Relaxed crystal structures

Na5Co2S4Br (I4mm), relaxed in r2SCAN:
{"group": "I4mm", "cell": {"a": 9.077, "c": 6.224}, "sites": [["Na", "2a", 0, 0, 0], ["Na", "8c", 0.2157, 0.2157, 0.3621], ["Co", "4b", 0, 0.5, 0.3082], ["S", "8d", 0.3113, 0, 0.0584], ["Br", "2a", 0, 0, 0.5334]]}

NaCoS2 (I-42d), relaxed in r2SCAN:
{"group": "I-42d", "cell": {"a": 6.514, "c": 7.401}, "sites": [["Co", "4a", 0, 0, 0], ["Na", "4b", 0, 0, 0.5], ["S", "8d", 0.1671, 0.25, 0.125]]}

Na2Co3S4 (Cm), relaxed in r2SCAN:
{"group": "Cm", "cell": {"a": 7.435, "b": 7.482, "c": 6.486, "beta": 106.74}, "sites": [["Co", "2a", 0, 0, 0], ["Co", "4b", 0.2545, 0.2497, 0.0157], ["S", "2a", 0.3038, 0, 0.2301], ["S", "2a", 0.8117, 0, 0.229], ["S", "4b", 0.9519, 0.2509, 0.8074], ["Na", "4b", 0.1143, 0.2494, 0.4561]]}

Na2CoS2 (P-4m2), relaxed in r2SCAN:
{"group": "P-4m2", "cell": {"a": 3.848, "c": 6.373}, "sites": [["Co", "1a", 0, 0, 0], ["S", "2g", 0, 0.5, 0.2094], ["Na", "2g", 0, 0.5, 0.6586]]}

NaCoS2 (I4/mcm), relaxed in r2SCAN:
{"group": "I4/mcm", "cell": {"a": 7.197, "c": 5.759}, "sites": [["Na", "4a", 0, 0, 0.25], ["Co", "4b", 0, 0.5, 0.25], ["S", "8h", 0.1648, 0.6648, 0]]}
